Relaxed crystal structures

SmRh2Si2 (I4/mmm), relaxed in r2SCAN:
{"group": "I4/mmm", "cell": {"a": 4.068, "c": 10.046}, "sites": [["Sm", "2a", 0, 0, 0], ["Rh", "4d", 0, 0.5, 0.25], ["Si", "4e", 0, 0, 0.3758]]}

SmBe2Si2 (I4/mmm), relaxed in r2SCAN:
{"group": "I4/mmm", "cell": {"a": 3.93, "c": 9.846}, "sites": [["Sm", "2a", 0, 0, 0], ["Be", "4d", 0, 0.5, 0.25], ["Si", "4e", 0, 0, 0.3754]]}
